Relaxed structures from a DFT study of an adlayer of atomic C on Co(0001)

They can include metastable forms and reference structures, such as a clean host or a free molecule. Learned potentials proposed many of the starting structures, and made any amorphous part.

A slab (C8Co64, net moment 90.4 μB), relaxed in rev-vdW-DF2 with the first 32 atoms held:
72
Lattice="9.913 0 0 -4.9565 8.5849 0 0 0 20" pbc="T T F"
Co 0 1.431 6
Co 2.478 1.431 6
Co 4.957 1.431 6
Co 7.435 1.431 6
Co -1.239 3.577 6
Co 1.239 3.577 6
Co 3.717 3.577 6
Co 6.196 3.577 6
Co -2.478 5.723 6
Co 0 5.723 6
Co 2.478 5.723 6
Co 4.957 5.723 6
Co -3.717 7.87 6
Co -1.239 7.87 6
Co 1.239 7.87 6
Co 3.717 7.87 6
Co 1.239 0.715 8.001
Co 3.717 0.715 8.001
Co 6.196 0.715 8.001
Co 8.674 0.715 8.001
Co 0 2.862 8.001
Co 2.478 2.862 8.001
Co 4.957 2.862 8.001
Co 7.435 2.862 8.001
Co -1.239 5.008 8.001
Co 1.239 5.008 8.001
Co 3.717 5.008 8.001
Co 6.196 5.008 8.001
Co -2.478 7.154 8.001
Co 0 7.154 8.001
Co 2.478 7.154 8.001
Co 4.957 7.154 8.001
Co 2.491 1.454 9.942
Co 6.157 3.564 9.948
Co 0.042 5.669 9.939
Co 7.407 1.361 10.034
Co -0.059 1.487 9.972
Co 1.24 3.488 9.971
Co -1.331 3.621 10.03
Co 2.523 5.641 9.991
Co 4.966 5.697 10.049
Co -2.489 5.813 9.996
Co 1.23 7.826 9.973
Co 3.669 7.845 10.04
Co 5.012 1.456 10.053
Co -3.74 7.944 10.078
Co -1.188 7.865 10.068
Co 3.728 3.568 10.248
C 9.786 0.183 11.318
C -0.439 4.683 11.505
C 6.287 5.893 11.594
Co 3.64 1.025 11.918
Co 2.254 6.848 11.934
Co 7.078 2.612 11.96
Co 1.388 4.66 12.002
Co 5.857 0.231 12.141
Co 1.283 1.091 12.075
Co -0.409 2.878 12.079
Co 5.294 4.349 12.118
Co -0.126 6.52 12.099
Co 4.916 7.084 12.123
Co -2.449 7.366 12.072
Co -2.151 4.847 12.154
Co 8.319 0.379 12.521
C 1.328 2.837 12.582
Co 3.11 3.105 12.573
C -0.781 8.087 12.627
C 6.865 1.315 13.206
C 3.453 7.27 13.25
Co 5.264 2.283 13.395
Co 3.454 5.434 13.405
C 4.355 3.855 13.655

A slab (C10Co64, net moment 85.2 μB), relaxed in rev-vdW-DF2 with the first 32 atoms held:
74
Lattice="9.913 0 0 -4.9565 8.5849 0 0 0 20" pbc="T T F"
Co 0 1.431 6
Co 2.478 1.431 6
Co 4.957 1.431 6
Co 7.435 1.431 6
Co -1.239 3.577 6
Co 1.239 3.577 6
Co 3.717 3.577 6
Co 6.196 3.577 6
Co -2.478 5.723 6
Co 0 5.723 6
Co 2.478 5.723 6
Co 4.957 5.723 6
Co -3.717 7.87 6
Co -1.239 7.87 6
Co 1.239 7.87 6
Co 3.717 7.87 6
Co 1.239 0.715 8.001
Co 3.717 0.715 8.001
Co 6.196 0.715 8.001
Co 8.674 0.715 8.001
Co 0 2.862 8.001
Co 2.478 2.862 8.001
Co 4.957 2.862 8.001
Co 7.435 2.862 8.001
Co -1.239 5.008 8.001
Co 1.239 5.008 8.001
Co 3.717 5.008 8.001
Co 6.196 5.008 8.001
Co -2.478 7.154 8.001
Co 0 7.154 8.001
Co 2.478 7.154 8.001
Co 4.957 7.154 8.001
Co 4.939 1.428 9.925
Co 2.477 5.695 9.889
Co 4.928 5.732 9.908
Co 1.243 7.893 9.937
Co -0.032 1.433 9.97
Co -1.108 3.61 9.98
Co 6.251 3.569 9.991
Co -2.461 5.686 10.008
Co 0.014 5.762 10.048
Co -1.247 7.838 9.995
Co 2.49 1.446 10.077
Co 7.379 1.478 10.084
Co 3.797 3.628 10.079
Co 3.643 7.85 10.13
Co -3.682 7.96 10.123
Co 1.31 3.632 10.164
C 6.054 6.418 11.181
C 0.047 7.551 11.432
C 0.531 0.616 11.577
Co 3.893 0.458 12.012
Co 5.434 2.393 12.02
Co 7.779 3.224 12.041
Co 3.577 5.433 11.986
Co 1.512 6.353 11.984
Co 8.601 0.816 12.06
Co 0.373 2.595 12.095
Co 2.993 2.668 12.107
Co 5.967 4.836 12.134
C 3.05 7.53 12.054
Co 4.951 7.444 12.23
Co 6.38 0.072 12.269
C 4.356 3.855 12.294
Co -0.417 4.884 12.262
Co -2.45 6.776 12.324
C 7.05 1.691 12.572
C -2.172 4.981 12.639
Co 1.726 0.728 12.981
Co 1.746 4.311 13.336
Co -0.318 7.178 13.286
C 1.677 2.492 13.391
C -1.89 8.151 13.431
C 0.686 5.71 13.562

A slab (C10Co64, net moment 83.8 μB), relaxed in rev-vdW-DF2 with the first 32 atoms held:
74
Lattice="9.913 0 0 -4.9565 8.5849 0 0 0 20" pbc="T T F"
Co 0 1.431 6
Co 2.478 1.431 6
Co 4.957 1.431 6
Co 7.435 1.431 6
Co -1.239 3.577 6
Co 1.239 3.577 6
Co 3.717 3.577 6
Co 6.196 3.577 6
Co -2.478 5.723 6
Co 0 5.723 6
Co 2.478 5.723 6
Co 4.957 5.723 6
Co -3.717 7.87 6
Co -1.239 7.87 6
Co 1.239 7.87 6
Co 3.717 7.87 6
Co 1.239 0.715 8.001
Co 3.717 0.715 8.001
Co 6.196 0.715 8.001
Co 8.674 0.715 8.001
Co 0 2.862 8.001
Co 2.478 2.862 8.001
Co 4.957 2.862 8.001
Co 7.435 2.862 8.001
Co -1.239 5.008 8.001
Co 1.239 5.008 8.001
Co 3.717 5.008 8.001
Co 6.196 5.008 8.001
Co -2.478 7.154 8.001
Co 0 7.154 8.001
Co 2.478 7.154 8.001
Co 4.957 7.154 8.001
Co 7.408 1.465 9.945
Co 2.434 5.713 9.912
Co 4.962 5.724 9.869
Co 0.048 5.762 9.942
Co 1.218 7.914 9.936
Co 2.475 1.429 10.022
Co 4.958 1.441 10.008
Co -1.119 3.557 9.976
Co 6.228 3.579 9.995
Co -1.285 7.848 10.016
Co -3.727 7.867 9.991
Co 0.021 1.377 10.11
Co 1.289 3.601 10.095
Co 3.779 3.646 10.05
Co -2.415 5.658 10.184
Co 3.639 7.848 10.316
C 5.335 6.742 11.4
C -0.035 7.771 11.436
C 0.312 0.914 11.932
Co 3.617 5.837 11.946
Co 3.713 0.622 12.031
Co 2.815 2.805 12.018
Co 7.63 3.489 12.009
Co 5.846 5.026 12.035
Co 1.457 6.633 12.022
Co 8.361 1.155 12.07
Co 5.219 2.671 12.063
Co 0.274 2.793 12.146
Co -0.432 4.988 12.078
Co 6.175 0.373 12.228
C -2.196 5.415 12.21
Co -2.845 7.141 12.167
C 2.878 7.873 12.214
C 4.079 4.134 12.263
C 6.831 2.014 12.621
Co 4.724 7.893 12.645
Co -0.655 7.135 13.102
Co 1.643 1.026 13.172
Co 1.881 4.604 13.306
C 1.594 2.84 13.425
C 0.582 5.796 13.42
C -2.094 8.274 13.401

A slab (C10Co64, net moment 85.8 μB), relaxed in rev-vdW-DF2 with the first 32 atoms held:
74
Lattice="9.913 0 0 -4.9565 8.5849 0 0 0 20" pbc="T T F"
Co 0 1.431 6
Co 2.478 1.431 6
Co 4.957 1.431 6
Co 7.435 1.431 6
Co -1.239 3.577 6
Co 1.239 3.577 6
Co 3.717 3.577 6
Co 6.196 3.577 6
Co -2.478 5.723 6
Co 0 5.723 6
Co 2.478 5.723 6
Co 4.957 5.723 6
Co -3.717 7.87 6
Co -1.239 7.87 6
Co 1.239 7.87 6
Co 3.717 7.87 6
Co 1.239 0.715 8.001
Co 3.717 0.715 8.001
Co 6.196 0.715 8.001
Co 8.674 0.715 8.001
Co 0 2.862 8.001
Co 2.478 2.862 8.001
Co 4.957 2.862 8.001
Co 7.435 2.862 8.001
Co -1.239 5.008 8.001
Co 1.239 5.008 8.001
Co 3.717 5.008 8.001
Co 6.196 5.008 8.001
Co -2.478 7.154 8.001
Co 0 7.154 8.001
Co 2.478 7.154 8.001
Co 4.957 7.154 8.001
Co -0.058 1.397 9.917
Co 4.929 1.394 9.937
Co 2.482 5.713 9.905
Co 1.215 7.865 9.946
Co 2.492 1.464 10.01
Co 7.351 1.49 10.05
Co -1.19 3.589 10.038
Co 6.24 3.568 9.998
Co -2.499 5.722 10.047
Co -0.002 5.723 10.011
Co 4.934 5.789 9.974
Co -1.256 7.837 9.954
Co 3.632 7.874 10.045
Co 1.318 3.564 10.058
Co 3.789 3.639 10.182
Co -3.684 7.984 10.241
C -3.693 6.433 11.32
C 0.136 4.231 11.38
C -0.251 7.256 11.461
C 0.283 0.523 11.578
Co 3.67 0.472 11.935
Co 1.333 6.371 11.939
C 2.825 7.453 11.917
Co 0.088 2.432 12.041
Co 5.284 2.37 12.011
Co 8.354 0.663 12.085
Co 5.751 4.768 12.094
Co 3.37 5.383 12.075
Co 6.051 0.086 12.211
Co 2.791 2.609 12.165
Co 7.648 3.22 12.206
Co -0.997 5.398 12.214
Co 4.778 7.296 12.152
C 4.16 3.797 12.253
C 6.886 1.643 12.593
Co 1.189 4.315 12.941
Co 1.463 0.691 13.012
C -2.54 4.856 12.997
Co -2.979 6.658 13.055
C 1.371 2.519 13.33
Co -0.524 7.339 13.372
C -2.092 8.198 13.455

A slab (C10Co64, net moment 85.8 μB), relaxed in rev-vdW-DF2 with the first 32 atoms held:
74
Lattice="9.913 0 0 -4.9565 8.5849 0 0 0 20" pbc="T T F"
Co 0 1.431 6
Co 2.478 1.431 6
Co 4.957 1.431 6
Co 7.435 1.431 6
Co -1.239 3.577 6
Co 1.239 3.577 6
Co 3.717 3.577 6
Co 6.196 3.577 6
Co -2.478 5.723 6
Co 0 5.723 6
Co 2.478 5.723 6
Co 4.957 5.723 6
Co -3.717 7.87 6
Co -1.239 7.87 6
Co 1.239 7.87 6
Co 3.717 7.87 6
Co 1.239 0.715 8.001
Co 3.717 0.715 8.001
Co 6.196 0.715 8.001
Co 8.674 0.715 8.001
Co 0 2.862 8.001
Co 2.478 2.862 8.001
Co 4.957 2.862 8.001
Co 7.435 2.862 8.001
Co -1.239 5.008 8.001
Co 1.239 5.008 8.001
Co 3.717 5.008 8.001
Co 6.196 5.008 8.001
Co -2.478 7.154 8.001
Co 0 7.154 8.001
Co 2.478 7.154 8.001
Co 4.957 7.154 8.001
Co 4.935 1.425 9.919
Co 2.481 5.684 9.903
Co 4.919 5.765 9.926
Co 1.226 7.886 9.922
Co -0.058 1.433 9.971
Co 1.298 3.55 9.993
Co -1.169 3.596 9.962
Co 6.247 3.592 9.989
Co -2.468 5.707 9.997
Co -1.248 7.83 10.007
Co 2.494 1.452 10.077
Co 7.359 1.488 10.105
Co 3.802 3.637 10.135
Co -0.02 5.718 10.139
Co 3.623 7.856 10.133
Co -3.684 7.987 10.136
C 6.106 6.438 11.18
C 0.889 4.567 11.502
C 0.002 7.489 11.453
C 0.507 0.661 11.591
Co 3.858 0.492 11.982
Co 5.414 2.427 11.991
Co 1.48 6.405 11.957
Co 8.58 0.8 12.081
Co 0.366 2.662 12.055
Co 7.79 3.287 12.082
Co 5.935 4.867 12.137
Co 3.568 5.506 12.055
C 3.01 7.55 12.106
Co 6.312 0.119 12.227
Co 2.982 2.646 12.164
C 4.313 3.888 12.217
Co 4.954 7.451 12.212
Co -2.446 6.767 12.411
C 7.05 1.73 12.504
Co -0.554 5.145 12.551
C -2.308 4.95 12.865
Co 1.671 0.768 13.018
Co 1.647 4.363 13.211
C 1.618 2.555 13.413
Co -0.327 7.341 13.373
C -1.929 8.197 13.454

A slab (C12Co64, net moment 79.5 μB), relaxed in rev-vdW-DF2 with the first 32 atoms held:
76
Lattice="9.913 0 0 -4.9565 8.5849 0 0 0 20" pbc="T T F"
Co 0 1.431 6
Co 2.478 1.431 6
Co 4.957 1.431 6
Co 7.435 1.431 6
Co -1.239 3.577 6
Co 1.239 3.577 6
Co 3.717 3.577 6
Co 6.196 3.577 6
Co -2.478 5.723 6
Co 0 5.723 6
Co 2.478 5.723 6
Co 4.957 5.723 6
Co -3.717 7.87 6
Co -1.239 7.87 6
Co 1.239 7.87 6
Co 3.717 7.87 6
Co 1.239 0.715 8.001
Co 3.717 0.715 8.001
Co 6.196 0.715 8.001
Co 8.674 0.715 8.001
Co 0 2.862 8.001
Co 2.478 2.862 8.001
Co 4.957 2.862 8.001
Co 7.435 2.862 8.001
Co -1.239 5.008 8.001
Co 1.239 5.008 8.001
Co 3.717 5.008 8.001
Co 6.196 5.008 8.001
Co -2.478 7.154 8.001
Co 0 7.154 8.001
Co 2.478 7.154 8.001
Co 4.957 7.154 8.001
Co -0.034 1.422 9.871
Co 7.41 1.387 9.891
Co -1.188 3.565 9.948
Co 2.444 5.715 9.93
Co 4.968 5.739 9.911
Co 1.176 7.851 9.909
Co 4.935 1.438 10.002
Co 1.326 3.615 10.04
Co 2.482 1.502 10.064
Co 6.267 3.514 10.073
Co 3.798 3.658 10.132
Co -2.506 5.736 10.063
Co 0.024 5.715 10.066
Co -1.231 7.813 10.06
Co 3.635 7.828 10.209
Co -3.707 7.964 10.224
C 5.889 6.507 11.348
C -0.092 4.261 11.397
C 0.54 0.733 11.508
C 6.984 2.207 11.513
Co 8.567 1.048 11.937
C -1.229 7.39 11.948
Co 6.358 0.424 12.018
Co 3.77 0.636 11.97
Co 0.356 2.568 12.018
Co 3.644 5.683 11.961
Co 1.606 6.723 12.01
Co 5.966 4.869 12.13
C 3.066 7.822 12.123
Co 2.948 2.823 12.215
Co -1.861 3.494 12.274
C 4.313 4.028 12.251
Co 5.366 2.53 12.36
Co -0.786 5.64 12.459
Co 4.961 7.723 12.483
Co 1.285 4.518 12.831
Co -2.793 6.847 12.846
Co 1.606 0.865 13.049
C -2.409 5.016 13.095
C 5.05 0.958 13.22
C 1.568 2.75 13.346
Co -0.086 7.717 13.43
C 0.714 6.074 13.515
C -3.784 7.946 13.863

A slab (C12Co64, net moment 79.4 μB), relaxed in rev-vdW-DF2 with the first 32 atoms held:
76
Lattice="9.913 0 0 -4.9565 8.5849 0 0 0 20" pbc="T T F"
Co 0 1.431 6
Co 2.478 1.431 6
Co 4.957 1.431 6
Co 7.435 1.431 6
Co -1.239 3.577 6
Co 1.239 3.577 6
Co 3.717 3.577 6
Co 6.196 3.577 6
Co -2.478 5.723 6
Co 0 5.723 6
Co 2.478 5.723 6
Co 4.957 5.723 6
Co -3.717 7.87 6
Co -1.239 7.87 6
Co 1.239 7.87 6
Co 3.717 7.87 6
Co 1.239 0.715 8.001
Co 3.717 0.715 8.001
Co 6.196 0.715 8.001
Co 8.674 0.715 8.001
Co 0 2.862 8.001
Co 2.478 2.862 8.001
Co 4.957 2.862 8.001
Co 7.435 2.862 8.001
Co -1.239 5.008 8.001
Co 1.239 5.008 8.001
Co 3.717 5.008 8.001
Co 6.196 5.008 8.001
Co -2.478 7.154 8.001
Co 0 7.154 8.001
Co 2.478 7.154 8.001
Co 4.957 7.154 8.001
Co -0.028 1.403 9.892
Co 7.398 1.391 9.882
Co -1.182 3.549 9.943
Co 2.441 5.723 9.939
Co 4.99 5.76 9.897
Co 1.166 7.854 9.914
Co 4.924 1.433 9.984
Co 2.466 1.522 10.018
Co -2.487 5.719 10.02
Co 6.262 3.529 10.052
Co 1.319 3.622 10.053
Co 3.802 3.672 10.135
Co 0.025 5.716 10.061
Co -1.249 7.817 10.054
Co 3.629 7.842 10.267
Co -3.71 7.951 10.383
C -0.164 4.301 11.412
C 6.914 2.256 11.486
C 5.509 6.569 11.52
C 0.472 0.758 11.585
Co 3.66 0.692 11.93
Co 8.485 1.128 11.942
C -1.408 7.458 11.948
Co 6.283 0.471 12.012
Co 0.301 2.601 12.026
Co 3.677 5.79 11.962
Co 1.575 6.761 12.021
Co 5.918 4.878 12.085
Co 2.845 2.886 12.195
Co -1.914 3.548 12.245
C 4.217 4.081 12.207
C 2.966 7.923 12.205
Co 5.253 2.572 12.27
Co -0.9 5.718 12.42
Co 4.827 7.865 12.667
Co 1.166 4.572 12.843
Co -2.944 6.893 12.868
Co 1.56 0.933 13.121
C -2.494 5.064 13.066
C 4.943 1.018 13.172
C 1.497 2.818 13.369
Co -0.193 7.779 13.389
C 0.607 6.145 13.488
C -3.816 8.021 13.966

A slab (C13Co64, net moment 76.8 μB), relaxed in rev-vdW-DF2 with the first 32 atoms held:
77
Lattice="9.913 0 0 -4.9565 8.5849 0 0 0 20" pbc="T T F"
Co 0 1.431 6
Co 2.478 1.431 6
Co 4.957 1.431 6
Co 7.435 1.431 6
Co -1.239 3.577 6
Co 1.239 3.577 6
Co 3.717 3.577 6
Co 6.196 3.577 6
Co -2.478 5.723 6
Co 0 5.723 6
Co 2.478 5.723 6
Co 4.957 5.723 6
Co -3.717 7.87 6
Co -1.239 7.87 6
Co 1.239 7.87 6
Co 3.717 7.87 6
Co 1.239 0.715 8.001
Co 3.717 0.715 8.001
Co 6.196 0.715 8.001
Co 8.674 0.715 8.001
Co 0 2.862 8.001
Co 2.478 2.862 8.001
Co 4.957 2.862 8.001
Co 7.435 2.862 8.001
Co -1.239 5.008 8.001
Co 1.239 5.008 8.001
Co 3.717 5.008 8.001
Co 6.196 5.008 8.001
Co -2.478 7.154 8.001
Co 0 7.154 8.001
Co 2.478 7.154 8.001
Co 4.957 7.154 8.001
Co -0.101 1.367 9.929
Co 4.849 1.513 9.881
Co 5.007 5.725 9.882
Co 1.22 7.833 9.862
Co 7.397 1.423 10.023
Co 2.501 1.526 10.027
Co 6.226 3.509 9.971
Co -1.231 3.562 10.033
Co 1.292 3.612 9.966
Co 0.03 5.727 10.03
Co 2.467 5.714 10.008
Co -2.438 5.749 10.08
Co -3.704 7.844 10.076
Co -1.184 7.885 10.132
Co 3.753 3.684 10.292
Co 3.634 7.831 10.274
C 1.215 0.823 11.159
C 0.026 4.124 11.318
C 5.772 6.473 11.475
Co 5.701 0.56 11.732
C 6.828 2.096 11.695
C -1.43 7.151 11.803
Co 0.567 2.426 12.028
Co 6.116 4.704 11.992
Co 3.953 5.757 11.986
Co 1.786 7.026 12.057
C 4.439 3.894 12.153
Co 2.711 0.277 12.338
Co 8.106 0.771 12.334
C 3.463 7.558 12.291
Co -4.649 8.136 12.348
Co 3.136 2.626 12.434
Co -0.828 5.431 12.373
Co -1.798 3.168 12.541
Co 1.475 4.596 12.486
C 4.325 1.087 12.884
Co 5.498 2.551 12.899
Co -2.85 6.632 12.95
C -2.398 4.795 13.158
C 0.723 6.107 13.222
Co -0.279 7.669 13.151
C -0.681 1.789 13.287
C 1.728 3.008 13.438
C -3.371 8.275 13.704
Co 0.96 1.392 14.057

A slab (C13Co64, net moment 76.7 μB), relaxed in rev-vdW-DF2 with the first 32 atoms held:
77
Lattice="9.913 0 0 -4.9565 8.5849 0 0 0 20" pbc="T T F"
Co 0 1.431 6
Co 2.478 1.431 6
Co 4.957 1.431 6
Co 7.435 1.431 6
Co -1.239 3.577 6
Co 1.239 3.577 6
Co 3.717 3.577 6
Co 6.196 3.577 6
Co -2.478 5.723 6
Co 0 5.723 6
Co 2.478 5.723 6
Co 4.957 5.723 6
Co -3.717 7.87 6
Co -1.239 7.87 6
Co 1.239 7.87 6
Co 3.717 7.87 6
Co 1.239 0.715 8.001
Co 3.717 0.715 8.001
Co 6.196 0.715 8.001
Co 8.674 0.715 8.001
Co 0 2.862 8.001
Co 2.478 2.862 8.001
Co 4.957 2.862 8.001
Co 7.435 2.862 8.001
Co -1.239 5.008 8.001
Co 1.239 5.008 8.001
Co 3.717 5.008 8.001
Co 6.196 5.008 8.001
Co -2.478 7.154 8.001
Co 0 7.154 8.001
Co 2.478 7.154 8.001
Co 4.957 7.154 8.001
Co 2.541 1.397 9.948
Co 7.42 1.453 9.949
Co 3.769 3.586 9.949
Co 4.99 5.784 9.948
Co 1.237 7.777 9.912
Co 6.182 3.52 9.968
Co -0.015 5.712 9.968
Co -1.262 7.835 9.953
Co 3.698 7.841 9.966
Co -3.762 7.925 9.99
Co 0.014 1.476 10.051
Co -1.294 3.551 10.067
Co 1.269 3.579 10.066
Co 2.501 5.703 10.076
Co 4.989 1.35 10.279
Co -2.544 5.739 10.333
C -0.066 4.312 11.247
C 6.708 0.281 11.332
C 2.837 3.854 11.547
C 0.616 0.653 11.609
C -1.717 6.979 11.592
C 3.745 1.124 11.725
C 5.736 5.786 11.706
Co 8.514 0.774 11.913
Co 3.935 5.261 11.998
Co 1.977 2.28 12.11
Co 2.362 7.168 12.113
Co -0.004 7.998 12.058
Co -2.58 8.535 12.142
Co 4.369 2.769 12.21
Co 4.998 7.471 12.231
Co 6.47 4.181 12.254
Co -0.753 5.662 12.416
Co 1.401 4.598 12.488
Co -0.723 3.24 12.737
Co 6.422 1.398 12.777
C 0.881 6.418 12.768
Co -2.932 6.383 13.02
C 0.924 2.925 13.403
C 5.683 2.953 13.417
C -1.993 4.666 13.412
Co 0.324 1.12 13.513
C 8.226 1.719 13.468
C -3.745 8.011 13.559
Co 7.295 3.138 14.204

A slab (C16Co64, net moment 88.1 μB), relaxed in rev-vdW-DF2 with the first 32 atoms held:
80
Lattice="9.913 0 0 -4.9565 8.5849 0 0 0 20" pbc="T T F"
Co 0 1.431 6
Co 2.478 1.431 6
Co 4.957 1.431 6
Co 7.435 1.431 6
Co -1.239 3.577 6
Co 1.239 3.577 6
Co 3.717 3.577 6
Co 6.196 3.577 6
Co -2.478 5.723 6
Co 0 5.723 6
Co 2.478 5.723 6
Co 4.957 5.723 6
Co -3.717 7.87 6
Co -1.239 7.87 6
Co 1.239 7.87 6
Co 3.717 7.87 6
Co 1.239 0.715 8.001
Co 3.717 0.715 8.001
Co 6.196 0.715 8.001
Co 8.674 0.715 8.001
Co 0 2.862 8.001
Co 2.478 2.862 8.001
Co 4.957 2.862 8.001
Co 7.435 2.862 8.001
Co -1.239 5.008 8.001
Co 1.239 5.008 8.001
Co 3.717 5.008 8.001
Co 6.196 5.008 8.001
Co -2.478 7.154 8.001
Co 0 7.154 8.001
Co 2.478 7.154 8.001
Co 4.957 7.154 8.001
Co 2.506 1.418 9.945
Co 0.022 1.434 10.015
Co 7.464 1.428 10.004
Co 4.972 1.472 10.017
Co -1.274 3.531 9.988
Co 1.21 3.671 10.016
Co -2.468 5.699 9.956
Co 0.01 5.766 10.008
Co -3.724 7.848 10.019
Co -1.191 7.879 9.962
Co 1.196 7.855 9.971
Co 3.752 7.86 9.962
Co 2.471 5.683 10.06
Co 4.888 5.665 10.089
Co 6.169 3.517 10.166
Co 3.7 3.559 10.258
C 1.426 2.296 11.187
C 6.183 6.404 11.213
Co -1.283 4.937 11.838
Co 2.471 7.218 11.818
Co 3.735 0.704 11.925
Co 8.826 0.562 11.982
Co 6.231 0.659 11.957
Co -2.166 7.125 12.035
Co 1.248 0.652 12.074
Co -0.086 2.884 12.07
Co 1.002 5.14 12.248
Co 7.455 2.769 12.286
Co 6.203 4.884 12.303
Co 4.872 2.824 12.447
Co 3.503 5.077 12.422
Co 5.223 7.1 12.704
Co 2.303 2.687 12.836
C 5.004 1.149 13.172
C 7.667 1.275 13.269
C -2.253 4.226 13.345
C 2.14 6.117 13.284
C -0.443 6.007 13.411
C 2.468 1.048 13.483
C -3.258 7.896 13.456
C 2.669 8.528 13.498
C 5.012 5.555 13.619
Co -0.129 7.873 13.6
C 3.545 3.543 13.761
C -1.242 5.002 13.809
C 1.828 7.418 13.786
C -2.016 8.373 13.969
C 4.509 4.392 14.082

A slab (C16Co64, net moment 84.7 μB), relaxed in rev-vdW-DF2 with the first 32 atoms held:
80
Lattice="9.913 0 0 -4.9565 8.5849 0 0 0 20" pbc="T T F"
Co 0 1.431 6
Co 2.478 1.431 6
Co 4.957 1.431 6
Co 7.435 1.431 6
Co -1.239 3.577 6
Co 1.239 3.577 6
Co 3.717 3.577 6
Co 6.196 3.577 6
Co -2.478 5.723 6
Co 0 5.723 6
Co 2.478 5.723 6
Co 4.957 5.723 6
Co -3.717 7.87 6
Co -1.239 7.87 6
Co 1.239 7.87 6
Co 3.717 7.87 6
Co 1.239 0.715 8.001
Co 3.717 0.715 8.001
Co 6.196 0.715 8.001
Co 8.674 0.715 8.001
Co 0 2.862 8.001
Co 2.478 2.862 8.001
Co 4.957 2.862 8.001
Co 7.435 2.862 8.001
Co -1.239 5.008 8.001
Co 1.239 5.008 8.001
Co 3.717 5.008 8.001
Co 6.196 5.008 8.001
Co -2.478 7.154 8.001
Co 0 7.154 8.001
Co 2.478 7.154 8.001
Co 4.957 7.154 8.001
Co 1.212 3.476 9.816
Co -1.22 3.592 9.943
Co -0.074 1.427 10.027
Co 2.465 1.427 9.966
Co 7.421 1.404 10.032
Co 4.955 1.517 10.001
Co -2.381 5.698 10.001
Co 0.06 5.721 10.034
Co 2.491 5.724 9.956
Co 3.742 7.812 9.977
Co -1.187 7.894 9.983
Co 4.973 5.719 10.069
Co -3.714 7.895 10.094
Co 1.226 7.908 10.059
Co 3.704 3.593 10.24
Co 6.218 3.549 10.284
C -3.62 6.369 11.251
C 2.76 0.391 11.542
Co 1.607 4.206 11.775
Co 4.697 0.245 11.998
Co 3.581 5.315 12.035
Co 1.331 6.494 11.965
Co 2.81 8.415 12.017
Co 0.968 0.945 12.117
Co 8.455 2.399 12.08
C 6.722 3.098 12.057
Co -0.704 4.798 12.099
Co -2.175 7.175 12.118
Co 3.017 2.151 12.219
Co 5.002 7.187 12.447
Co 6.786 5.018 12.503
C 0.112 3.185 12.609
Co 5.001 3.433 12.686
C 1.333 2.704 13.03
C 1.194 8.082 12.994
C 9.431 0.234 13.115
Co 6.544 1.509 13.187
C 5.161 5.203 13.342
C -1.603 5.846 13.272
C 8.38 1.06 13.384
C 4.172 6.056 13.79
C 4.728 1.275 13.899
C 3.948 2.394 13.919
Co 2.686 3.782 13.922
Co -0.046 6.598 13.854
C 0.21 8.539 13.973
C 1.569 5.614 14.191
C 2.892 5.677 14.222

A slab (Co64, net moment 103.9 μB), relaxed in rev-vdW-DF2 with the first 32 atoms held:
64
Lattice="9.913 0 0 -4.9565 8.5849 0 0 0 20" pbc="T T F"
Co 0 1.431 6
Co 2.478 1.431 6
Co 4.957 1.431 6
Co 7.435 1.431 6
Co -1.239 3.577 6
Co 1.239 3.577 6
Co 3.717 3.577 6
Co 6.196 3.577 6
Co -2.478 5.723 6
Co 0 5.723 6
Co 2.478 5.723 6
Co 4.957 5.723 6
Co -3.717 7.87 6
Co -1.239 7.87 6
Co 1.239 7.87 6
Co 3.717 7.87 6
Co 1.239 0.715 8.001
Co 3.717 0.715 8.001
Co 6.196 0.715 8.001
Co 8.674 0.715 8.001
Co 0 2.862 8.001
Co 2.478 2.862 8.001
Co 4.957 2.862 8.001
Co 7.435 2.862 8.001
Co -1.239 5.008 8.001
Co 1.239 5.008 8.001
Co 3.717 5.008 8.001
Co 6.196 5.008 8.001
Co -2.478 7.154 8.001
Co 0 7.154 8.001
Co 2.478 7.154 8.001
Co 4.957 7.154 8.001
Co 0.009 1.425 10.041
Co 2.488 1.425 10.041
Co 4.966 1.424 10.041
Co 7.444 1.424 10.041
Co -1.23 3.571 10.041
Co 1.248 3.571 10.041
Co 3.727 3.571 10.041
Co 6.205 3.571 10.041
Co -2.469 5.717 10.041
Co 0.01 5.718 10.042
Co 2.488 5.717 10.041
Co 4.966 5.717 10.041
Co -3.708 7.863 10.041
Co -1.23 7.863 10.041
Co 1.249 7.863 10.041
Co 3.727 7.863 10.041
Co 1.246 0.711 11.983
Co 3.724 0.711 11.983
Co 6.202 0.711 11.983
Co 8.681 0.711 11.983
Co 0.006 2.857 11.983
Co 2.485 2.857 11.983
Co 4.963 2.857 11.982
Co 7.441 2.857 11.983
Co -1.233 5.003 11.983
Co 1.246 5.003 11.983
Co 3.724 5.003 11.983
Co 6.202 5.003 11.983
Co -2.471 7.15 11.983
Co 0.007 7.149 11.984
Co 2.485 7.149 11.983
Co 4.964 7.15 11.983
